Relaxed structures: Pm-3m BaZrO3(100) on Pm-3m SrTiO3(100)

4 cells of BaZrO3(100) on 5 of SrTiO3(100), with [001] along [012]; the film is strained by +4.0% and +4.0% in the plane and −1.6% along its normal. The learned potential PET-MAD placed the film on the substrate, for up to three pairs of terminations. DFT then relaxed up to 6 Å on each side of the interface, with the rest of the substrate held and the rest of the film rigid, and the same atoms of each slab alone.

The interface (20 Ba, 135 O, 25 Sr, 25 Ti and 20 Zr atoms), relaxed in r2SCAN+rVV10:
225
Lattice="3.902 7.804 0 -7.804 3.902 0 0 0 51.84" pbc="T T F"
O -1.954 1.948 6.775
O -5.856 5.85 6.775
O -1.954 5.85 6.775
O 1.948 5.85 6.775
O -1.954 9.752 6.775
Sr -7.8 3.904 6.984
Sr -3.898 3.904 6.984
Sr 0.004 3.904 6.984
Sr -3.898 7.806 6.984
Sr 0.004 7.806 6.984
O -0.001 1.949 8.721
Ti -1.95 1.952 8.676
O -5.854 3.9 8.72
O -1.952 3.9 8.72
O 1.95 3.9 8.72
Ti -5.852 5.854 8.676
O -3.903 5.851 8.721
Ti -1.95 5.854 8.676
O -0.001 5.851 8.721
Ti 1.952 5.854 8.676
O -1.952 7.802 8.72
O 1.95 7.802 8.72
O -3.903 9.753 8.721
Ti -1.95 9.756 8.676
O -0.001 9.753 8.721
O -1.952 1.949 10.687
Sr -7.802 3.903 10.729
Sr -3.9 3.903 10.729
Sr 0.002 3.903 10.729
O -5.854 5.851 10.687
O -1.952 5.851 10.687
O 1.95 5.851 10.687
Sr -3.9 7.805 10.729
Sr 0.002 7.805 10.729
O -1.952 9.753 10.687
O -3.902 1.951 12.622
Ti -1.951 1.951 12.622
O 0 1.951 12.622
O -5.853 3.902 12.622
O -1.951 3.902 12.622
O 1.951 3.902 12.622
Ti -5.853 5.853 12.622
O -3.902 5.853 12.622
Ti -1.951 5.853 12.622
O 0 5.853 12.622
Ti 1.951 5.853 12.622
O -1.951 7.804 12.622
O 1.951 7.804 12.622
O -3.902 9.755 12.622
Ti -1.951 9.755 12.622
Sr 0 0 14.573
O -1.951 1.951 14.573
Sr -3.902 3.902 14.573
Sr 0 3.902 14.573
O -5.853 5.853 14.573
O -1.951 5.853 14.573
O 1.951 5.853 14.573
Sr -3.902 7.804 14.573
Sr 0 7.804 14.573
O -1.951 9.755 14.573
O -3.902 1.951 16.524
Ti -1.951 1.951 16.524
O 0 1.951 16.524
O -5.853 3.902 16.524
O -1.951 3.902 16.524
O 1.951 3.902 16.524
Ti -5.853 5.853 16.524
O -3.902 5.853 16.524
Ti -1.951 5.853 16.524
O 0 5.853 16.524
Ti 1.951 5.853 16.524
O -1.951 7.804 16.524
O 1.951 7.804 16.524
O -3.902 9.755 16.524
Ti -1.951 9.755 16.524
Sr 0 0 18.475
O -1.951 1.951 18.475
Sr -3.902 3.902 18.475
Sr 0 3.902 18.475
O -5.853 5.853 18.475
O -1.951 5.853 18.475
O 1.951 5.853 18.475
Sr -3.902 7.804 18.475
Sr 0 7.804 18.475
O -1.951 9.755 18.475
O -3.9 1.952 20.338
Ti -1.953 5.855 20.336
O -5.849 7.804 20.338
Ti -1.981 1.953 20.448
O -1.937 3.931 20.42
O -3.869 5.84 20.42
Ti 1.948 5.829 20.448
Ti -5.857 5.88 20.449
O -0.028 5.862 20.418
O -1.959 7.772 20.418
Ti -1.93 9.758 20.45
O 0.013 1.956 20.471
O -5.846 3.891 20.475
O 1.948 7.814 20.471
O -3.91 9.75 20.474
Sr -0.005 0.005 22.287
O -2.065 2.088 22.346
O 1.809 5.738 22.345
O -5.712 5.974 22.345
O -1.829 9.609 22.344
Sr -3.9 3.943 22.369
Sr -0.04 3.902 22.37
Sr -3.863 7.803 22.365
Sr 0.001 7.764 22.369
O -1.95 5.854 22.577
O -0.073 1.945 23.997
O -5.862 3.976 23.982
O 1.957 7.731 24
O -3.827 9.762 23.984
Ti -2.041 1.684 24.314
O -3.901 1.954 24.256
Ti 2.224 5.762 24.309
Ti -6.12 5.941 24.311
O -5.852 7.804 24.257
Ti -1.863 10.026 24.306
Ti -1.949 5.854 24.383
O -1.619 3.94 24.706
O -3.867 5.522 24.709
O -0.039 6.186 24.708
O -2.283 7.767 24.712
O -1.856 1.415 26.217
O -6.388 5.757 26.213
O 2.496 5.949 26.21
O -2.048 10.3 26.206
Zr -1.076 3.273 26.66
Zr -4.529 4.997 26.666
Zr 0.643 6.728 26.657
Zr -2.807 8.445 26.664
O -2.835 3.965 27.218
O -0.048 4.967 27.213
O -3.843 6.755 27.224
O -1.045 7.761 27.221
Ba -7.795 3.912 28.084
O -0.734 2.655 28.604
O -5.149 4.64 28.607
O 1.263 7.056 28.604
O -3.152 9.067 28.607
Ba -3.887 1.962 28.723
Ba 1.96 3.924 28.722
Ba -1.937 5.861 28.999
O -2.888 3.875 30.633
O 0.042 4.902 30.635
O -3.926 6.805 30.632
O -0.989 7.841 30.634
Zr -0.954 2.859 30.681
Zr -4.948 4.881 30.681
Zr 1.068 6.85 30.682
Zr -2.923 8.871 30.682
O -1.962 1.012 30.795
O 2.904 5.837 30.8
O -6.786 5.879 30.797
O -1.918 10.701 30.801
Ba -3.892 1.957 32.737
O -0.965 2.933 32.737
Ba -7.794 3.908 32.737
O -4.867 4.884 32.737
Ba -1.941 5.859 32.737
O 0.986 6.835 32.737
Ba -5.843 7.81 32.737
O -2.916 8.786 32.737
O -1.941 0.982 34.801
O -5.843 2.933 34.801
Zr -0.965 2.933 34.801
O -2.916 3.908 34.801
Zr -4.867 4.884 34.801
O 0.01 4.884 34.801
O -6.818 5.859 34.801
O -3.892 6.835 34.801
Zr 0.986 6.835 34.801
O -0.965 7.81 34.801
Zr -2.916 8.786 34.801
O -4.867 9.761 34.801
Ba -3.892 1.957 36.864
O -0.965 2.933 36.864
Ba -7.794 3.908 36.864
O -4.867 4.884 36.864
Ba -1.941 5.859 36.864
O 0.986 6.835 36.864
Ba -5.843 7.81 36.864
O -2.916 8.786 36.864
O -1.941 0.982 38.927
O -5.843 2.933 38.927
Zr -0.965 2.933 38.927
O -2.916 3.908 38.927
Zr -4.867 4.884 38.927
O 0.01 4.884 38.927
O -6.818 5.859 38.927
O -3.892 6.835 38.927
Zr 0.986 6.835 38.927
O -0.965 7.81 38.927
Zr -2.916 8.786 38.927
O -4.867 9.761 38.927
Ba 0.041 0.081 40.942
Ba -3.861 2.032 40.942
Ba 1.992 3.983 40.942
Ba -1.91 5.934 40.942
O -0.997 2.86 40.976
O -4.899 4.811 40.976
O 0.954 6.762 40.976
O -2.948 8.713 40.976
O -0.002 4.868 43.038
O -3.904 6.819 43.038
O 1.949 8.77 43.038
O -1.953 10.721 43.038
Zr -0.927 3.032 43.085
O -2.909 3.925 43.058
Zr -4.829 4.983 43.085
O -6.811 5.876 43.058
Zr 1.024 6.934 43.085
O -0.958 7.827 43.058
Zr -2.878 8.885 43.085
O -4.86 9.778 43.058
Ba 0.114 0.245 44.896
Ba -3.788 2.196 44.896
Ba 2.065 4.147 44.896
Ba -1.837 6.098 44.896
O -1.061 2.729 45.07
O -4.963 4.68 45.07
O 0.89 6.631 45.07
O -3.012 8.582 45.07

The strained slab of Pm-3m BaZrO3(100) alone (20 Ba, 60 O and 20 Zr atoms), relaxed in r2SCAN+rVV10:
100
Lattice="3.902 7.804 0 -7.804 3.902 0 0 0 32" pbc="T T F"
Zr -0.993 3.018 6.813
O -2.869 3.869 6.803
O -0.002 4.825 6.803
Zr -4.895 4.969 6.813
O -6.771 5.82 6.803
O -3.904 6.776 6.803
Zr 0.959 6.92 6.813
O -0.918 7.771 6.803
O 1.948 8.727 6.803
Zr -2.943 8.871 6.813
O -4.819 9.722 6.803
O -1.953 10.678 6.803
Ba -0.008 0.063 8.645
Ba -3.909 2.016 8.645
Ba 1.943 3.965 8.645
Ba -1.959 5.917 8.645
O -0.949 2.889 8.748
O -4.851 4.84 8.748
O 1.002 6.791 8.748
O -2.899 8.742 8.748
Zr -0.977 2.976 10.838
O -2.901 3.9 10.831
Zr -4.879 4.927 10.838
O 0.006 4.868 10.831
O -6.803 5.851 10.831
O -3.896 6.819 10.831
Zr 0.973 6.878 10.838
O -0.95 7.801 10.831
Zr -2.93 8.829 10.838
O 1.957 8.77 10.832
O -4.851 9.752 10.831
O -1.945 10.722 10.831
Ba -3.89 1.957 12.871
O -0.963 2.933 12.871
Ba -7.792 3.908 12.871
O -4.865 4.884 12.871
Ba -1.939 5.859 12.871
O 0.988 6.835 12.871
Ba -5.841 7.81 12.871
O -2.914 8.786 12.871
O -1.939 0.982 14.935
O -5.841 2.933 14.935
Zr -0.963 2.933 14.935
O -2.914 3.908 14.935
Zr -4.865 4.884 14.935
O 0.012 4.884 14.935
O -6.816 5.859 14.935
O -3.89 6.835 14.935
Zr 0.988 6.835 14.935
O -0.963 7.81 14.935
Zr -2.914 8.786 14.935
O -4.865 9.761 14.935
Ba -3.89 1.957 16.998
O -0.963 2.933 16.998
Ba -7.792 3.908 16.998
O -4.865 4.884 16.998
Ba -1.939 5.859 16.998
O 0.988 6.835 16.998
Ba -5.841 7.81 16.998
O -2.914 8.786 16.998
O -1.939 0.982 19.061
O -5.841 2.933 19.061
Zr -0.963 2.933 19.061
O -2.914 3.908 19.061
Zr -4.865 4.884 19.061
O 0.012 4.884 19.061
O -6.816 5.859 19.061
O -3.89 6.835 19.061
Zr 0.988 6.835 19.061
O -0.963 7.81 19.061
Zr -2.914 8.786 19.061
O -4.865 9.761 19.061
Ba -3.859 2.032 21.076
O -0.995 2.86 21.11
Ba -7.761 3.983 21.076
O -4.896 4.811 21.11
Ba -1.908 5.934 21.076
O 0.956 6.762 21.11
Ba -5.81 7.885 21.076
O -2.946 8.713 21.11
Zr -0.925 3.032 23.219
O -2.907 3.925 23.193
O 0 4.868 23.172
Zr -4.827 4.983 23.219
O -6.809 5.876 23.193
O -3.902 6.819 23.172
Zr 1.026 6.934 23.219
O -0.956 7.827 23.193
O 1.951 8.77 23.172
Zr -2.876 8.885 23.219
O -4.858 9.778 23.193
O -1.951 10.721 23.172
Ba 0.116 0.245 25.031
Ba -3.786 2.196 25.031
Ba 2.067 4.147 25.031
Ba -1.835 6.098 25.031
O -1.059 2.729 25.205
O -4.961 4.68 25.205
O 0.892 6.631 25.205
O -3.01 8.582 25.205

The interface (20 Ba, 135 O, 25 Sr, 25 Ti and 20 Zr atoms), relaxed in r2SCAN+rVV10:
225
Lattice="3.902 7.804 0 -7.804 3.902 0 0 0 51.84" pbc="T T F"
O -3.856 1.979 6.814
O 0.046 1.979 6.814
O -5.815 3.936 6.807
O -1.913 3.936 6.807
O -3.856 5.881 6.814
O 0.046 5.881 6.814
O -5.815 7.838 6.807
O -1.913 7.838 6.807
O 1.989 7.838 6.807
O -3.856 9.783 6.814
Ti -2.012 1.905 6.901
Ti -5.914 5.807 6.901
Ti -2.012 5.807 6.901
Ti 1.89 5.807 6.901
Ti -2.012 9.709 6.901
Sr -3.937 3.886 8.641
Sr -0.035 3.886 8.641
Sr -3.937 7.788 8.641
Sr -0.035 7.788 8.641
Sr 3.867 7.788 8.641
O -1.932 1.957 8.742
O -5.834 5.859 8.742
O -1.932 5.859 8.742
O 1.97 5.859 8.742
O -1.932 9.761 8.742
Ti -1.994 1.948 10.71
O -3.88 1.952 10.692
O 0.022 1.952 10.692
O -5.825 3.902 10.693
O -1.923 3.902 10.693
Ti -5.896 5.85 10.71
Ti -1.994 5.85 10.71
Ti 1.908 5.85 10.71
O -3.88 5.854 10.692
O 0.022 5.854 10.692
O -5.825 7.804 10.693
O -1.923 7.804 10.693
O 1.979 7.804 10.693
O -3.88 9.755 10.692
Ti -1.994 9.752 10.71
Sr 0 0 12.631
O -1.951 1.951 12.631
Sr -3.902 3.902 12.631
Sr 0 3.902 12.631
O -5.853 5.853 12.631
O -1.951 5.853 12.631
O 1.951 5.853 12.631
Sr -3.902 7.804 12.631
Sr 0 7.804 12.631
O -1.951 9.755 12.631
O -3.902 1.951 14.582
Ti -1.951 1.951 14.582
O 0 1.951 14.582
O -5.853 3.902 14.582
O -1.951 3.902 14.582
O 1.951 3.902 14.582
Ti -5.853 5.853 14.582
O -3.902 5.853 14.582
Ti -1.951 5.853 14.582
O 0 5.853 14.582
Ti 1.951 5.853 14.582
O -1.951 7.804 14.582
O 1.951 7.804 14.582
O -3.902 9.755 14.582
Ti -1.951 9.755 14.582
Sr 0 0 16.533
O -1.951 1.951 16.533
Sr -3.902 3.902 16.533
Sr 0 3.902 16.533
O -5.853 5.853 16.533
O -1.951 5.853 16.533
O 1.951 5.853 16.533
Sr -3.902 7.804 16.533
Sr 0 7.804 16.533
O -1.951 9.755 16.533
O -3.902 1.951 18.484
Ti -1.951 1.951 18.484
O 0 1.951 18.484
O -5.853 3.902 18.484
O -1.951 3.902 18.484
O 1.951 3.902 18.484
Ti -5.853 5.853 18.484
O -3.902 5.853 18.484
Ti -1.951 5.853 18.484
O 0 5.853 18.484
Ti 1.951 5.853 18.484
O -1.951 7.804 18.484
O 1.951 7.804 18.484
O -3.902 9.755 18.484
Ti -1.951 9.755 18.484
O -1.948 5.855 20.345
Sr -3.896 3.888 20.4
Sr 0.013 3.913 20.4
Sr -3.918 7.791 20.399
Sr -0.018 7.817 20.398
Sr 3.899 7.802 20.42
O -1.938 1.917 20.457
O -5.886 5.845 20.455
O 1.983 5.864 20.455
O -1.957 9.786 20.453
O -1.911 3.897 22.23
O -3.906 5.823 22.231
O 0.01 5.893 22.23
O -1.981 7.813 22.23
Ti -1.959 5.851 22.322
O 0.063 1.927 22.43
Ti -1.884 1.961 22.42
O -5.866 3.842 22.416
Ti -5.851 5.764 22.425
Ti 1.928 5.934 22.425
O 1.987 7.862 22.428
Ti -2.053 9.74 22.427
O -3.957 9.779 22.415
O -3.887 1.95 22.54
O 1.952 3.908 22.54
Sr -3.659 3.846 24.126
Sr 0.051 4.145 24.126
O -1.949 5.855 24.142
Sr -3.961 7.554 24.129
Sr -0.251 7.859 24.128
O -1.645 2.289 24.412
O -5.52 5.542 24.406
O 1.615 6.16 24.408
O -2.261 9.424 24.405
Sr -0.013 0.015 24.575
O -3.03 3.838 26.549
O 0.059 4.783 26.546
O -3.978 6.918 26.547
O -0.894 7.868 26.545
O 0.713 1.919 26.644
Zr -1.318 2.658 26.575
Zr -5.153 5.207 26.578
Zr 1.236 6.494 26.577
Zr -2.602 9.048 26.579
O -5.884 3.174 26.658
O 1.963 8.527 26.651
O -4.635 9.778 26.659
Ba -1.955 5.856 28.225
O -1.2 2.839 28.586
O -4.979 5.099 28.588
O 1.046 6.608 28.587
O -2.713 8.856 28.587
Ba 1.944 3.902 28.663
Ba 3.893 7.807 28.684
Ba -0.009 9.754 28.663
O 0.922 1.977 30.65
O -5.836 2.966 30.646
Zr -0.969 2.956 30.646
Zr -4.855 4.861 30.646
Zr 0.932 6.843 30.646
Zr -2.952 8.748 30.646
O 1.912 8.736 30.647
O -4.845 9.723 30.645
O -2.981 3.904 30.659
O -0.015 4.832 30.662
O -3.908 6.869 30.663
O -0.943 7.796 30.663
O -0.985 2.925 32.697
Ba 1.941 3.901 32.697
O -4.887 4.876 32.697
Ba -1.961 5.851 32.697
O 0.966 6.827 32.697
Ba 3.892 7.802 32.697
O -2.936 8.778 32.697
Ba -0.01 9.754 32.697
O 0.966 1.95 34.76
Zr -0.985 2.925 34.76
O -2.936 3.901 34.76
Zr -4.887 4.876 34.76
O -0.01 4.876 34.76
O 2.917 5.851 34.76
O -3.912 6.827 34.76
Zr 0.966 6.827 34.76
O -0.985 7.802 34.76
Zr -2.936 8.778 34.76
O 1.941 8.778 34.76
O -1.961 10.729 34.76
O -0.985 2.925 36.823
Ba 1.941 3.901 36.823
O -4.887 4.876 36.823
Ba -1.961 5.851 36.823
O 0.966 6.827 36.823
Ba 3.892 7.802 36.823
O -2.936 8.778 36.823
Ba -0.01 9.754 36.823
O 0.966 1.95 38.887
Zr -0.985 2.925 38.887
O -2.936 3.901 38.887
Zr -4.887 4.876 38.887
O -0.01 4.876 38.887
O 2.917 5.851 38.887
O -3.912 6.827 38.887
Zr 0.966 6.827 38.887
O -0.985 7.802 38.887
Zr -2.936 8.778 38.887
O 1.941 8.778 38.887
O -1.961 10.729 38.887
Ba 0.021 0.073 40.901
Ba -3.881 2.024 40.901
O -1.017 2.853 40.935
Ba 1.972 3.975 40.901
O -4.919 4.804 40.935
Ba -1.93 5.926 40.901
O 0.934 6.755 40.935
O -2.968 8.706 40.935
O 0.973 1.967 43.018
Zr -0.947 3.024 43.044
O -2.929 3.918 43.018
O -0.022 4.861 42.997
Zr -4.849 4.975 43.044
O 2.924 5.869 43.018
O -3.924 6.812 42.997
Zr 1.003 6.926 43.044
O -0.978 7.82 43.018
O 1.929 8.763 42.997
Zr -2.898 8.877 43.044
O -1.973 10.714 42.997
Ba 0.094 0.238 44.856
Ba -3.808 2.189 44.856
Ba 2.045 4.139 44.856
Ba -1.857 6.09 44.856
O -1.081 2.722 45.03
O -4.983 4.673 45.03
O 0.87 6.624 45.03
O -3.032 8.575 45.03

The interface (20 Ba, 135 O, 25 Sr, 25 Ti and 20 Zr atoms), relaxed in r2SCAN+rVV10:
225
Lattice="3.902 7.804 0 -7.804 3.902 0 0 0 51.84" pbc="T T F"
O -1.954 1.948 6.718
O -5.856 5.85 6.718
O -1.954 5.85 6.718
O 1.948 5.85 6.718
O -1.954 9.752 6.718
Sr -7.8 3.904 6.927
Sr -3.898 3.904 6.927
Sr 0.004 3.904 6.927
Sr -3.898 7.806 6.927
Sr 0.004 7.806 6.927
Ti -1.95 1.952 8.619
Ti -5.852 5.854 8.619
Ti -1.95 5.854 8.619
Ti 1.952 5.854 8.619
Ti -1.95 9.756 8.619
O -0.001 1.949 8.664
O -5.854 3.9 8.663
O -1.952 3.9 8.663
O 1.95 3.9 8.663
O -3.903 5.851 8.664
O -0.001 5.851 8.664
O -1.952 7.802 8.663
O 1.95 7.802 8.663
O -3.903 9.753 8.664
O -0.001 9.753 8.664
O -1.952 1.949 10.63
O -5.854 5.851 10.63
O -1.952 5.851 10.63
O 1.95 5.851 10.63
O -1.952 9.753 10.63
Sr -7.802 3.903 10.672
Sr -3.9 3.903 10.672
Sr 0.002 3.903 10.672
Sr -3.9 7.805 10.672
Sr 0.002 7.805 10.672
O -3.902 1.951 12.565
Ti -1.951 1.951 12.565
O 0 1.951 12.565
O -5.853 3.902 12.565
O -1.951 3.902 12.565
O 1.951 3.902 12.565
Ti -5.853 5.853 12.565
O -3.902 5.853 12.565
Ti -1.951 5.853 12.565
O 0 5.853 12.565
Ti 1.951 5.853 12.565
O -1.951 7.804 12.565
O 1.951 7.804 12.565
O -3.902 9.755 12.565
Ti -1.951 9.755 12.565
Sr 0 0 14.516
O -1.951 1.951 14.516
Sr -3.902 3.902 14.516
Sr 0 3.902 14.516
O -5.853 5.853 14.516
O -1.951 5.853 14.516
O 1.951 5.853 14.516
Sr -3.902 7.804 14.516
Sr 0 7.804 14.516
O -1.951 9.755 14.516
O -3.902 1.951 16.467
Ti -1.951 1.951 16.467
O 0 1.951 16.467
O -5.853 3.902 16.467
O -1.951 3.902 16.467
O 1.951 3.902 16.467
Ti -5.853 5.853 16.467
O -3.902 5.853 16.467
Ti -1.951 5.853 16.467
O 0 5.853 16.467
Ti 1.951 5.853 16.467
O -1.951 7.804 16.467
O 1.951 7.804 16.467
O -3.902 9.755 16.467
Ti -1.951 9.755 16.467
Sr 0 0 18.418
O -1.951 1.951 18.418
Sr -3.902 3.902 18.418
Sr 0 3.902 18.418
O -5.853 5.853 18.418
O -1.951 5.853 18.418
O 1.951 5.853 18.418
Sr -3.902 7.804 18.418
Sr 0 7.804 18.418
O -1.951 9.755 18.418
Ti -5.862 5.839 20.312
Ti 1.943 5.829 20.303
O -3.895 9.765 20.349
Ti -1.965 9.753 20.302
Ti -1.985 1.94 20.434
O -3.915 1.962 20.366
O 0.012 1.958 20.39
O -5.857 3.905 20.366
O -1.943 3.906 20.382
Ti -1.939 5.842 20.435
O -3.901 5.857 20.387
O 0.023 5.858 20.367
O -5.833 7.814 20.361
O -1.947 7.816 20.36
O 1.957 7.805 20.363
O -5.848 5.863 22.284
O -1.916 5.857 22.348
O 1.977 5.928 22.291
O -1.964 9.685 22.293
Sr -0.111 0.108 22.381
O -1.987 1.955 22.353
Sr -3.747 3.932 22.443
Sr -0.161 3.862 22.444
Sr -3.793 7.684 22.387
Sr -0.003 7.799 22.424
Ti 2.01 5.744 24.044
Ti -2.006 9.852 24.046
O -5.82 3.908 24.099
O 1.908 3.901 24.109
Ti -5.853 5.846 24.057
O 0.094 5.817 24.335
O -3.902 9.761 24.276
O -3.992 2.009 24.351
O 0.054 1.956 24.395
O -3.97 5.857 24.399
O -1.925 7.827 24.36
O 1.925 7.793 24.362
O -1.948 3.918 24.469
Ti -2.116 1.874 24.63
Ti -1.767 5.92 24.637
O -2.28 1.922 26.485
Ba -4.001 4.325 26.544
O -1.596 5.886 26.489
Ba 0.12 3.457 26.564
O -6.674 3.5 26.851
O -5.005 8.212 26.853
Ba 2.249 6.945 26.951
Ba -2.211 8.664 26.958
O 0.016 7.805 28.557
O -4.704 2.832 28.732
Zr -6.793 3.937 28.749
O -1.935 3.902 28.71
O 0.83 4.97 28.735
O -5.841 5.856 28.714
Zr -4.883 7.771 28.748
Zr -2.84 1.932 28.755
Zr -1.035 5.87 28.755
O -0.917 0.896 28.862
O -2.953 6.911 28.867
O -3.886 9.757 29.003
O -2.868 1.908 30.77
Ba 0.053 2.942 30.816
O -6.606 3.879 30.842
Ba -3.924 4.869 30.814
O -1.006 5.895 30.77
Ba 1.984 6.768 30.829
O -5.07 7.83 30.843
Ba -1.955 8.844 30.83
O -0.96 0.977 32.862
Zr -2.911 1.952 32.862
O -4.862 2.928 32.862
Zr -6.813 3.903 32.862
O -1.936 3.903 32.862
O 0.991 4.879 32.862
O -5.838 5.854 32.862
Zr -0.96 5.854 32.862
O -2.911 6.83 32.862
Zr -4.862 7.805 32.862
O 0.015 7.805 32.862
O -3.887 9.756 32.862
O -2.911 1.952 34.926
Ba 0.015 2.928 34.926
O -6.813 3.903 34.926
Ba -3.887 4.879 34.926
O -0.96 5.854 34.926
Ba 1.966 6.83 34.926
O -4.862 7.805 34.926
Ba -1.936 8.781 34.926
O -0.96 0.977 36.989
Zr -2.911 1.952 36.989
O -4.862 2.928 36.989
Zr -6.813 3.903 36.989
O -1.936 3.903 36.989
O 0.991 4.879 36.989
O -5.838 5.854 36.989
Zr -0.96 5.854 36.989
O -2.911 6.83 36.989
Zr -4.862 7.805 36.989
O 0.015 7.805 36.989
O -3.887 9.756 36.989
O -2.911 1.952 39.052
Ba 0.015 2.928 39.052
O -6.813 3.903 39.052
Ba -3.887 4.879 39.052
O -0.96 5.854 39.052
Ba 1.966 6.83 39.052
O -4.862 7.805 39.052
Ba -1.936 8.781 39.052
O -0.94 0.967 41.093
Zr -2.955 1.948 41.086
O -4.842 2.917 41.093
Zr -6.857 3.899 41.086
O -1.922 3.911 41.092
O 1.011 4.869 41.093
O -5.824 5.862 41.092
Zr -1.004 5.85 41.086
O -2.891 6.819 41.093
Zr -4.907 7.801 41.086
O 0.029 7.813 41.092
O -3.873 9.764 41.092
O -2.86 1.961 43.178
O -6.762 3.912 43.178
O -0.909 5.863 43.178
O -4.811 7.814 43.178
Ba -0.057 2.917 43.287
Ba -3.959 4.868 43.287
Ba 1.894 6.819 43.287
Ba -2.008 8.77 43.287
O -0.901 0.96 45.124
Zr -3.019 1.922 45.114
O -4.804 2.911 45.124
Zr -6.921 3.873 45.114
O -1.901 3.95 45.126
O 1.05 4.862 45.124
Zr -1.068 5.824 45.114
O -5.803 5.901 45.126
O -2.853 6.813 45.124
Zr -4.97 7.775 45.114
O 0.05 7.852 45.126
O -3.852 9.803 45.126

The strained slab of Pm-3m BaZrO3(100) alone (20 Ba, 60 O and 20 Zr atoms), relaxed in r2SCAN+rVV10:
100
Lattice="3.902 7.804 0 -7.804 3.902 0 0 0 32" pbc="T T F"
O -3.127 1.717 6.809
O -6.5 3.845 6.809
O -0.648 5.796 6.809
O -5.078 7.57 6.809
Ba 0.096 3.159 6.986
Ba -4.091 5.015 6.986
Ba 1.762 6.966 6.986
Ba -1.856 9.011 6.986
O -0.94 1.024 8.722
O -1.981 3.93 8.721
O -2.892 6.878 8.722
O -3.932 9.782 8.721
Zr -2.925 2.049 8.782
Zr -6.86 3.989 8.782
Zr -1.008 5.94 8.782
Zr -4.876 7.902 8.782
O -4.846 2.911 8.915
O 1.007 4.862 8.915
O -5.842 5.831 8.915
O 0.011 7.781 8.915
O -2.836 1.911 10.884
Ba 0.006 2.988 10.934
O -6.85 3.825 10.884
Ba -3.913 4.934 10.934
O -0.997 5.776 10.884
Ba 1.94 6.885 10.934
O -4.787 7.764 10.884
Ba -1.945 8.841 10.934
O -0.96 0.977 12.934
Zr -2.911 1.952 12.934
O -4.862 2.928 12.934
Zr -6.812 3.904 12.934
O -1.935 3.904 12.934
O 0.992 4.879 12.934
O -5.837 5.854 12.934
Zr -0.959 5.854 12.934
O -2.91 6.83 12.934
Zr -4.862 7.806 12.934
O 0.016 7.805 12.934
O -3.886 9.756 12.934
O -2.911 1.952 14.998
Ba 0.016 2.928 14.998
O -6.812 3.904 14.998
Ba -3.886 4.879 14.998
O -0.959 5.854 14.998
Ba 1.967 6.83 14.998
O -4.862 7.806 14.998
Ba -1.935 8.781 14.998
O -0.96 0.977 17.061
Zr -2.911 1.952 17.061
O -4.862 2.928 17.061
Zr -6.812 3.904 17.061
O -1.935 3.904 17.061
O 0.992 4.879 17.061
O -5.837 5.854 17.061
Zr -0.959 5.854 17.061
O -2.91 6.83 17.061
Zr -4.862 7.806 17.061
O 0.016 7.805 17.061
O -3.886 9.756 17.061
O -2.911 1.952 19.124
Ba 0.016 2.928 19.124
O -6.812 3.904 19.124
Ba -3.886 4.879 19.124
O -0.959 5.854 19.124
Ba 1.967 6.83 19.124
O -4.862 7.806 19.124
Ba -1.935 8.781 19.124
O -0.939 0.967 21.165
Zr -2.955 1.948 21.157
O -4.841 2.918 21.165
Zr -6.857 3.899 21.157
O -1.921 3.911 21.163
O 1.012 4.869 21.165
O -5.823 5.862 21.163
Zr -1.004 5.85 21.157
O -2.89 6.82 21.165
Zr -4.906 7.801 21.157
O 0.03 7.813 21.163
O -3.872 9.764 21.163
O -2.859 1.961 23.249
O -6.761 3.912 23.249
O -0.908 5.863 23.249
O -4.81 7.814 23.249
Ba -0.056 2.917 23.359
Ba -3.958 4.868 23.359
Ba 1.895 6.819 23.359
Ba -2.007 8.77 23.359
O -0.901 0.961 25.196
Zr -3.018 1.922 25.186
O -4.803 2.912 25.196
Zr -6.92 3.873 25.186
O -1.9 3.95 25.198
O 1.05 4.862 25.196
Zr -1.067 5.824 25.186
O -5.802 5.901 25.198
O -2.852 6.813 25.196
Zr -4.969 7.775 25.186
O 0.051 7.852 25.198
O -3.851 9.803 25.198
